Relaxed structures from a DFT study of Si on Zr's site in a stack of orthorhombic Hf0.5Zr0.5O2 between TiN(111) electrodes

They can include metastable forms and reference structures, such as a clean host or a free molecule. Learned potentials proposed many of the starting structures, and made any amorphous part.

A periodic cell (Hf36N60O144SiTi80Zr35, net moment 0.2 μB), relaxed in r2SCAN:
356
Lattice="15.1531 0 0 0 10.5307 0 -2.4378 1.1262 24.9902" pbc="T T T"
Ti 8.8 0.167 0.003
Ti 1.149 2.773 0.03
Ti 10.197 2.78 0.027
Ti 4.13 2.859 0.029
Ti 1.15 8.044 0.029
Ti 4.144 8.124 0.019
Ti 10.281 8.107 0.007
Ti 2.725 0.19 0.077
Ti 2.712 5.446 0.069
N 10.264 6.314 1.004
N 1.162 1.041 1.13
N 10.294 1.04 1.092
N 4.208 1.1 1.127
N 7.229 1.103 1.061
N 13.301 1.067 1.086
N 2.651 3.692 1.139
N 5.696 3.733 1.083
N 8.733 3.713 1.075
N 11.766 3.678 1.067
N 14.788 3.681 1.089
N 1.163 6.308 1.13
N 13.283 6.31 1.065
N 4.196 6.356 1.122
N 7.22 6.356 1.074
N 11.789 8.932 1.094
N 2.655 8.959 1.14
N 5.705 8.996 1.095
N 8.737 8.96 1.076
N 14.804 8.952 1.113
Ti 8.735 7.205 2.229
Ti 11.784 1.944 2.27
Ti 14.792 1.932 2.309
Ti 2.672 1.963 2.333
Ti 5.704 1.965 2.289
Ti 8.73 1.954 2.286
Ti 1.166 4.568 2.317
Ti 4.194 4.59 2.328
Ti 7.23 4.568 2.281
Ti 10.256 4.597 2.252
Ti 13.294 4.554 2.262
Ti 2.67 7.224 2.333
Ti 5.709 7.239 2.269
Ti 11.778 7.207 2.262
Ti 14.791 7.188 2.312
Ti 1.156 9.839 2.317
Ti 7.23 9.849 2.273
Ti 13.298 9.818 2.277
Ti 4.205 9.861 2.317
Ti 10.258 9.858 2.306
N 5.716 0.22 3.529
N 8.746 0.205 3.518
N 11.78 0.188 3.522
N 14.798 0.189 3.549
N 7.233 2.829 3.525
N 10.26 2.824 3.514
N 13.284 2.825 3.528
N 11.771 5.45 3.507
N 5.712 5.467 3.523
N 8.748 5.456 3.499
N 14.791 5.451 3.545
N 4.191 8.087 3.549
N 7.237 8.101 3.497
N 10.262 8.085 3.501
N 13.279 8.08 3.533
N 2.672 0.188 3.563
N 1.153 2.822 3.563
N 4.194 2.826 3.563
N 2.67 5.447 3.566
N 1.153 8.085 3.561
Ti 7.225 6.356 4.7
Ti 10.245 6.371 4.732
Ti 8.745 8.959 4.73
Ti 1.168 1.065 4.821
Ti 4.173 1.066 4.792
Ti 7.256 1.064 4.758
Ti 10.256 1.084 4.765
Ti 13.263 1.051 4.774
Ti -0.362 3.71 4.766
Ti 2.691 3.708 4.823
Ti 5.716 3.676 4.804
Ti 8.754 3.702 4.759
Ti 11.765 3.706 4.763
Ti 1.176 6.329 4.817
Ti 4.184 6.311 4.794
Ti 13.257 6.311 4.775
Ti -0.366 8.974 4.775
Ti 2.685 8.97 4.81
Ti 5.715 8.972 4.758
Ti 11.771 8.968 4.769
N 11.787 1.968 5.944
N 7.245 4.562 5.918
N 10.271 4.571 5.939
N 5.727 7.23 5.932
N 8.745 7.216 5.917
N 11.766 7.239 5.942
N 10.237 9.833 5.937
N 7.23 9.885 5.921
N -0.376 1.946 5.979
N 2.689 1.917 6.009
N 8.747 1.946 5.979
N 5.761 1.963 5.982
N 1.153 4.584 5.989
N 4.204 4.554 5.992
N 13.238 4.612 5.982
N -0.386 7.216 5.972
N 2.678 7.184 5.983
N 1.143 9.849 5.987
N 4.208 9.83 5.96
N 13.245 9.865 5.968
Ti 5.761 5.452 7.003
Ti 8.742 5.451 7.014
Ti 7.267 8.139 7.004
Ti 5.68 10.75 7.02
Ti 10.3 2.725 7.118
Ti 1.139 2.834 7.127
Ti 13.319 2.894 7.081
Ti -0.403 5.454 7.096
Ti 11.711 5.54 7.079
Ti 10.27 8.045 7.102
Ti 1.127 8.1 7.127
Ti 4.235 8.095 7.103
Ti 13.296 8.157 7.084
Ti -0.432 10.711 7.104
Ti 8.771 10.7 7.089
Ti 11.724 10.783 7.06
Ti 4.259 2.817 7.167
Ti 2.693 5.407 7.161
Ti 2.712 10.648 7.159
Ti 7.351 2.833 7.259
O 5.856 9.043 8.13
O 5.847 3.773 8.2
O 7.194 6.373 8.154
O 1.229 1.126 8.334
O 8.914 3.825 8.297
O 1.19 6.423 8.338
O 10.202 0.987 8.361
O -0.501 3.562 8.398
O -0.521 8.823 8.395
O 4.262 0.917 8.498
O 9.987 6.359 8.456
O 8.758 8.88 8.487
Zr 10.533 4.508 9.473
Zr 10.485 9.806 9.54
Zr 2.671 2.286 9.557
Zr 0.757 4.757 9.573
Zr 2.62 7.57 9.575
Zr 0.73 10.009 9.576
Zr 13.075 1.752 9.805
Zr 4.8 4.465 9.815
Zr 13.051 6.989 9.825
Zr 8.098 7.081 9.808
Zr 4.81 9.617 9.759
Si 7.558 2.105 9.94
O 6.455 3.242 10.709
O 11.564 3.17 10.729
O 6.654 5.894 10.729
O 11.616 8.443 10.717
O 6.561 8.513 10.706
O 11.745 0.575 10.792
O 6.831 0.806 10.774
O 11.693 5.814 10.831
O 1.786 0.74 11.008
O 8.796 2.737 11.025
O 1.313 3.274 10.968
O -0.844 5.538 11.043
O 9.18 5.589 11.034
O 1.744 6.009 11.036
O 1.291 8.571 11.022
O -0.814 10.8 11.078
O 3.925 2.897 11.221
O 3.91 8.148 11.285
O 9.374 10.691 11.305
O 13.965 2.793 11.4
O 13.956 8.049 11.431
O 9.006 8.153 11.358
O 4.412 10.673 11.572
O 4.367 5.42 11.662
Hf 10.447 1.765 12.002
Hf 12.842 4.383 12.037
Hf 7.693 4.469 11.969
Hf 5.483 7.097 12.035
Hf 7.738 9.743 12
Hf 12.854 9.672 12.036
Hf 5.431 1.805 12.097
Hf 10.545 7.056 12.095
Hf 0.434 1.781 12.179
Hf 2.664 4.445 12.168
Hf 0.423 7.066 12.204
Hf 2.69 9.706 12.157
O 6.819 0.616 13.32
O 11.474 3.211 13.28
O 6.428 3.268 13.28
O 11.86 5.829 13.331
O 6.852 5.886 13.286
O 6.427 8.521 13.297
O 11.481 8.484 13.295
O 11.831 11.114 13.292
O 1.377 3.166 13.462
O 1.723 5.797 13.499
O 1.39 8.432 13.483
O 1.72 11.068 13.48
O 8.847 3.942 13.66
O 9.477 1.343 13.832
O -1.298 3.949 13.846
O 9.488 6.573 13.825
O -0.661 1.263 13.894
O 4.465 1.378 13.935
O 3.73 3.937 13.942
O -0.656 6.531 13.916
O -1.302 9.221 13.863
O 3.733 9.222 13.948
O 8.782 9.241 13.851
O 4.496 6.667 13.955
Zr 7.793 2.206 14.578
Zr 12.835 2.178 14.596
Zr 10.466 4.788 14.593
Zr 5.408 4.854 14.576
Zr 12.85 7.449 14.631
Zr 7.801 7.476 14.586
Zr 5.418 10.091 14.601
Zr 10.46 10.089 14.59
Zr 2.766 2.165 14.729
Zr 0.346 4.78 14.742
Zr 2.785 7.428 14.73
Zr 0.354 10.048 14.737
O 6.826 0.83 15.89
O 11.841 0.824 15.886
O 11.483 3.449 15.877
O 6.442 3.472 15.854
O 6.823 6.085 15.879
O 11.84 6.083 15.892
O 6.437 8.728 15.879
O 11.471 8.72 15.877
O 1.721 0.84 16.007
O 1.384 3.465 16.023
O 1.727 6.107 16.015
O 1.379 8.732 16.032
O 8.843 2.812 16.333
O -1.269 2.789 16.394
O 4.404 5.411 16.385
O 9.456 5.403 16.378
O -1.277 8.05 16.413
O 8.821 8.051 16.385
O 4.407 10.677 16.398
O 9.46 10.682 16.4
O 3.776 2.788 16.462
O -0.664 5.426 16.481
O 3.778 8.06 16.467
O -0.667 10.688 16.48
Hf 5.457 1.879 17.12
Hf 10.476 1.877 17.136
Hf 7.786 4.506 17.139
Hf 5.459 7.144 17.114
Hf 10.478 7.139 17.131
Hf 7.79 9.776 17.146
Hf 0.37 1.881 17.25
Hf 2.759 4.523 17.219
Hf 12.821 4.5 17.158
Hf 2.757 9.786 17.223
Hf 12.814 9.77 17.161
Hf 0.379 7.146 17.257
O 6.461 3.221 18.409
O 11.465 3.253 18.437
O 6.791 5.864 18.444
O 11.821 5.881 18.44
O 6.443 8.491 18.44
O 11.462 8.512 18.435
O 11.817 11.147 18.443
O 1.706 5.808 18.523
O 1.707 11.079 18.516
O 6.79 11.13 18.464
O 1.395 3.18 18.578
O 1.399 8.446 18.581
O 4.407 1.345 18.82
O 4.399 6.61 18.799
O 9.438 1.373 18.887
O -1.3 3.972 18.904
O 3.781 3.956 18.929
O 8.797 3.978 18.928
O 9.438 6.616 18.879
O -1.306 9.241 18.907
O 3.777 9.23 18.943
O 8.793 9.254 18.914
O -0.663 1.337 18.998
O -0.661 6.604 19.004
Zr 7.792 2.21 19.741
Zr 12.83 2.237 19.714
Zr 5.41 4.858 19.677
Zr 10.443 4.875 19.696
Zr 7.796 7.463 19.712
Zr 12.824 7.503 19.714
Zr 5.4 10.133 19.703
Zr 10.437 10.136 19.704
Zr 2.829 2.16 19.773
Zr 0.339 4.803 19.785
Zr 2.84 7.421 19.776
Zr 0.339 10.069 19.777
O 6.396 3.536 20.994
O 1.657 11.473 21.039
O 11.382 3.533 21.068
O 4.167 5.755 21.137
O 6.733 6.137 21.113
O 1.663 6.205 21.055
O 11.844 6.163 21.051
O 6.387 8.779 21.077
O 11.404 8.807 21.065
O 6.711 11.419 21.119
O 11.868 11.436 21.067
O 1.38 3.581 21.223
O 1.366 8.841 21.218
O 4.16 11.018 21.169
O 8.875 8.185 21.346
O -1.287 2.969 21.396
O 3.834 3.067 21.425
O 9.37 5.599 21.392
O -1.285 8.232 21.398
O 3.822 8.316 21.43
O 9.396 10.893 21.373
O 8.809 2.908 21.476
O -0.752 5.514 21.48
O -0.739 10.779 21.483
Hf 7.86 9.796 22.13
Hf 0.242 1.93 22.175
Hf 5.313 2.006 22.232
Hf 7.838 4.592 22.178
Hf 2.809 4.712 22.218
Hf 0.233 7.186 22.184
Hf 5.313 7.227 22.225
Hf 2.787 9.947 22.204
Hf 10.453 1.994 22.25
Hf 12.761 4.639 22.276
Hf 10.429 7.242 22.26
Hf 12.776 9.893 22.263
O 6.395 3.079 23.647
O 12.249 3.052 23.632
O 4.682 5.702 23.63
O 11.102 5.66 23.587
O 12.274 8.322 23.637
O 11.024 10.943 23.608
O 1.682 5.755 23.679
O 1.677 11.036 23.664
O 4.816 11.08 23.674
O 0.259 3.069 23.842
O 0.272 8.343 23.843
O 7.82 11.011 23.773
Ti 12.378 1.316 24.949
Ti 10.826 3.938 24.916
Ti 4.782 4.033 24.923
Ti 9.357 6.519 24.919
Ti 6.246 6.592 24.939
Ti 12.396 6.587 24.939
Ti 10.89 9.21 24.933
Ti 4.738 9.305 24.913
Ti 9.383 1.224 24.986
Ti 3.268 1.32 24.984
Ti 3.283 6.611 24.97

A periodic cell (Hf36N60O144SiTi80Zr35, net moment 0.6 μB), relaxed in r2SCAN:
356
Lattice="15.1531 0 0 0 10.5307 0 -2.4378 1.1262 24.9902" pbc="T T T"
Ti 11.908 0.022 -0.001
Ti 5.805 0.114 0.016
Ti 8.867 0.097 0.014
Ti 1.24 2.721 0.011
Ti 10.277 2.698 0.027
Ti 4.227 2.789 0.037
Ti 5.823 5.41 -0.002
Ti 1.238 7.987 0.012
Ti 4.24 8.053 0.036
Ti 2.825 0.12 0.062
Ti 2.815 5.382 0.055
N 10.355 6.237 1.009
N 1.258 0.98 1.111
N 4.299 1.021 1.132
N 7.316 1.028 1.08
N 10.379 0.959 1.095
N 13.388 0.992 1.076
N 2.747 3.624 1.13
N 8.823 3.633 1.088
N 11.851 3.595 1.061
N 14.881 3.616 1.072
N 5.789 3.654 1.093
N 1.262 6.245 1.113
N 13.374 6.238 1.056
N 4.293 6.278 1.131
N 7.315 6.286 1.092
N 2.751 8.887 1.137
N 5.794 8.917 1.112
N 8.83 8.882 1.085
N 11.873 8.853 1.089
N 14.898 8.887 1.098
Ti 10.347 4.512 2.243
Ti 13.388 4.475 2.249
Ti 8.829 7.126 2.244
Ti 11.867 7.129 2.247
Ti 2.762 1.892 2.326
Ti 5.795 1.885 2.295
Ti 8.814 1.871 2.295
Ti 11.872 1.864 2.264
Ti 14.883 1.853 2.289
Ti 1.263 4.491 2.3
Ti 4.282 4.516 2.335
Ti 7.32 4.492 2.284
Ti 2.769 7.147 2.341
Ti 14.89 7.111 2.295
Ti 5.802 7.162 2.288
Ti 13.391 9.739 2.263
Ti 1.252 9.762 2.299
Ti 4.294 9.782 2.341
Ti 7.318 9.759 2.295
Ti 10.351 9.774 2.303
N 1.252 2.742 3.55
N 7.313 2.743 3.527
N 10.346 2.728 3.507
N 13.378 2.732 3.504
N -0.255 5.364 3.522
N 5.796 5.386 3.539
N 8.834 5.368 3.499
N 11.866 5.355 3.485
N 7.32 8.012 3.527
N 10.352 7.992 3.498
N 13.38 7.99 3.505
N -0.259 10.635 3.528
N 8.828 10.643 3.525
N 11.867 10.625 3.512
N 4.278 2.743 3.576
N 2.766 5.375 3.568
N 1.255 8.007 3.551
N 4.285 8.008 3.576
N 2.767 10.637 3.566
N 5.8 10.662 3.557
Ti 13.352 0.945 4.745
Ti -0.275 3.614 4.732
Ti 11.855 3.583 4.735
Ti 7.316 6.241 4.729
Ti 10.356 6.25 4.715
Ti 13.355 6.209 4.736
Ti 11.876 8.843 4.747
Ti 8.846 8.883 4.739
Ti 1.265 0.979 4.798
Ti 4.262 0.984 4.809
Ti 7.335 0.959 4.778
Ti 10.348 0.982 4.763
Ti 5.807 3.603 4.783
Ti 8.848 3.602 4.751
Ti 2.77 3.654 4.828
Ti 1.277 6.242 4.808
Ti 4.279 6.229 4.834
Ti -0.266 8.884 4.75
Ti 2.757 8.89 4.831
Ti 5.795 8.894 4.82
N -0.287 1.847 5.94
N 11.87 1.849 5.925
N 7.333 4.474 5.919
N 10.367 4.457 5.931
N 13.341 4.491 5.934
N -0.281 7.114 5.94
N 8.882 7.118 5.898
N 11.888 7.105 5.899
N 13.34 9.755 5.937
N 2.763 1.837 6.021
N 5.821 1.864 5.998
N 8.836 1.87 5.956
N 1.245 4.499 5.977
N 4.291 4.487 6.027
N 2.767 7.096 6.019
N 5.798 7.155 6.012
N 10.349 9.717 5.96
N 1.237 9.757 5.979
N 4.283 9.751 5.978
N 7.318 9.775 5.951
Ti 13.4 2.762 7.019
Ti -0.305 5.346 7.043
Ti 5.877 5.349 7.041
Ti 8.831 5.365 7.014
Ti 11.821 5.407 7.021
Ti 7.432 8.005 6.996
Ti 13.402 8.038 7.021
Ti -0.327 10.608 7.044
Ti 11.822 10.682 7.042
Ti 10.383 2.638 7.103
Ti 1.19 2.76 7.1
Ti 7.378 2.82 7.14
Ti 10.429 7.874 7.092
Ti 1.205 7.997 7.132
Ti 5.78 10.685 7.119
Ti 8.842 10.655 7.073
Ti 4.318 2.754 7.164
Ti 4.269 8.008 7.162
Ti 2.784 10.552 7.198
Ti 2.734 5.296 7.254
O 7.42 6.252 8.204
O 10.391 0.897 8.312
O 1.25 1.073 8.317
O 5.934 3.643 8.251
O 8.932 3.663 8.309
O 10.354 6.118 8.312
O -0.528 3.419 8.421
O 1.136 6.339 8.373
O 9.037 8.607 8.39
O -0.494 8.731 8.393
O 4.215 1.066 8.451
O 4.537 7.885 9.117
Si 7.327 10.782 9.165
Zr 2.663 2.273 9.536
Zr 0.563 4.755 9.604
Zr 0.646 10.029 9.576
Zr 10.189 4.501 9.7
Zr 2.664 7.423 9.702
Zr 4.851 9.83 9.738
Zr 13.017 1.896 9.819
Zr 12.878 7.19 9.809
Zr 7.653 7.527 9.813
Zr 9.947 9.969 9.757
Zr 5.011 4.501 9.89
O 6.573 0.746 10.675
O 11.63 0.673 10.74
O 11.635 3.286 10.685
O 11.44 8.541 10.675
O 11.586 5.881 10.793
O 6.457 6.022 10.764
O 1.365 3.333 10.931
O 6.455 3.411 10.916
O 9.008 5.904 10.907
O 1.239 8.593 10.946
O 6.279 8.614 10.934
O 1.661 0.788 10.992
O -0.968 5.736 10.994
O 1.589 6.017 11.035
O -0.925 10.969 11.02
O 3.923 3.032 11.123
O 14.008 3.015 11.322
O 9.171 3.365 11.289
O 13.857 8.235 11.341
O 8.917 8.392 11.332
O 4.16 5.576 11.527
O 9.253 10.978 11.507
O 3.666 8.165 11.567
O 4.255 10.829 11.555
Hf 5.456 1.944 12.041
Hf 12.788 4.539 12.031
Hf 7.661 4.602 11.993
Hf 10.399 7.163 12.017
Hf 12.697 9.806 11.991
Hf 7.612 9.876 12.033
Hf 10.433 1.974 12.056
Hf 0.363 1.88 12.164
Hf 2.593 4.529 12.193
Hf 0.303 7.176 12.171
Hf 5.313 7.169 12.152
Hf 2.614 9.803 12.175
O 11.354 8.643 13.245
O 11.8 0.74 13.289
O 6.763 0.783 13.303
O 11.427 3.393 13.289
O 6.736 6.011 13.336
O 11.77 5.999 13.288
O 1.301 3.269 13.441
O 6.348 3.379 13.374
O 6.315 8.655 13.385
O 1.635 0.655 13.477
O 1.635 5.916 13.476
O 1.255 8.555 13.453
O 13.794 4.058 13.829
O 9.379 6.693 13.778
O 13.747 9.331 13.813
O -0.738 1.377 13.865
O 4.392 1.478 13.926
O 9.469 1.528 13.934
O 3.661 4.037 13.922
O 8.701 4.106 13.863
O -0.763 6.635 13.872
O 8.677 9.368 13.901
O 4.384 6.709 14.028
O 3.611 9.354 14.033
Zr 7.727 2.328 14.628
Zr 12.759 2.287 14.604
Zr 5.365 4.914 14.638
Zr 10.392 4.927 14.596
Zr 7.701 7.583 14.614
Zr 12.732 7.577 14.577
Zr 5.341 10.215 14.618
Zr 10.373 10.22 14.574
Zr 2.702 2.242 14.718
Zr 0.277 4.882 14.732
Zr 2.67 7.543 14.714
Zr 0.257 10.143 14.709
O 6.739 0.909 15.903
O 11.77 0.913 15.884
O 11.395 3.542 15.875
O 6.365 3.551 15.931
O 6.745 6.171 15.915
O 11.762 6.188 15.871
O 6.338 8.816 15.926
O 11.379 8.814 15.853
O 1.645 0.917 15.995
O 1.308 3.55 15.999
O 1.644 6.193 15.998
O 1.285 8.817 16.006
O -1.346 2.872 16.384
O 8.74 2.873 16.441
O 9.392 5.487 16.406
O -1.361 8.136 16.368
O 8.732 8.119 16.416
O 9.389 10.748 16.426
O 4.332 10.754 16.431
O 3.698 2.851 16.47
O -0.746 5.506 16.463
O 4.345 5.46 16.453
O 3.669 8.106 16.496
O -0.754 10.773 16.455
Hf 10.396 1.944 17.146
Hf 12.738 4.582 17.147
Hf 5.365 7.215 17.145
Hf 10.398 7.218 17.137
Hf 12.732 9.844 17.136
Hf 5.381 1.949 17.156
Hf 0.293 1.952 17.227
Hf 2.682 4.587 17.222
Hf 7.727 4.586 17.181
Hf 0.281 7.228 17.229
Hf 7.715 9.846 17.165
Hf 2.679 9.85 17.212
O 11.387 3.327 18.437
O 11.755 5.955 18.426
O 11.388 8.587 18.427
O 11.755 11.215 18.433
O 1.315 3.251 18.544
O 6.379 3.288 18.456
O 1.631 5.886 18.507
O 6.72 5.932 18.474
O 1.315 8.519 18.544
O 6.363 8.556 18.468
O 1.633 11.151 18.504
O 6.722 11.197 18.479
O 4.344 1.399 18.87
O 9.388 1.428 18.925
O -1.38 4.029 18.884
O 4.34 6.668 18.864
O 9.381 6.671 18.902
O -1.377 9.292 18.874
O 8.714 9.311 18.944
O -0.727 1.395 18.986
O 3.686 4.015 18.954
O 8.715 4.046 18.982
O -0.731 6.663 18.988
O 3.684 9.294 18.957
Zr 12.753 2.284 19.694
Zr 5.349 4.888 19.696
Zr 10.39 4.925 19.703
Zr 2.728 7.476 19.747
Zr 7.719 7.505 19.721
Zr 12.746 7.555 19.699
Zr 5.338 10.164 19.713
Zr 10.383 10.184 19.703
Zr 2.725 2.208 19.751
Zr 7.722 2.256 19.758
Zr 0.263 4.853 19.753
Zr 0.263 10.113 19.75
O 6.322 3.555 21.032
O 11.793 6.187 21.031
O 1.607 11.478 21.047
O 11.819 11.461 21.042
O 11.324 3.552 21.077
O 1.609 6.212 21.055
O 6.695 6.157 21.131
O 6.318 8.793 21.092
O 11.348 8.826 21.071
O 6.679 11.435 21.133
O 1.31 3.583 21.16
O 4.146 5.701 21.217
O 1.305 8.845 21.157
O 4.146 10.97 21.239
O -1.335 2.994 21.368
O 3.751 3.006 21.426
O 9.331 5.602 21.422
O 8.817 8.191 21.363
O -1.331 8.261 21.366
O 3.747 8.264 21.424
O 9.365 10.894 21.398
O 8.754 2.913 21.502
O -0.811 5.529 21.457
O -0.803 10.789 21.463
Hf 0.166 1.945 22.139
Hf 0.163 7.209 22.145
Hf 7.812 9.807 22.126
Hf 10.41 1.995 22.245
Hf 7.787 4.597 22.199
Hf 2.742 4.66 22.182
Hf 5.258 7.229 22.243
Hf 2.735 9.911 22.178
Hf 5.263 2.007 22.262
Hf 12.713 4.652 22.279
Hf 10.376 7.239 22.255
Hf 12.717 9.913 22.275
O 12.305 3.023 23.621
O 11.138 5.635 23.577
O 12.346 8.293 23.63
O 11.088 10.907 23.586
O 6.454 3.02 23.656
O 1.783 5.681 23.712
O 4.842 5.687 23.672
O 1.775 10.955 23.704
O 4.923 11.035 23.706
O 0.371 3.014 23.825
O 0.385 8.289 23.828
O 7.898 10.958 23.795
Ti 12.475 1.257 24.931
Ti 10.911 3.87 24.919
Ti 4.878 3.97 24.92
Ti 9.445 6.441 24.926
Ti 12.49 6.531 24.918
Ti 10.977 9.136 24.937
Ti 4.833 9.237 24.924
Ti 6.337 6.512 24.961
Ti 7.931 9.154 24.988
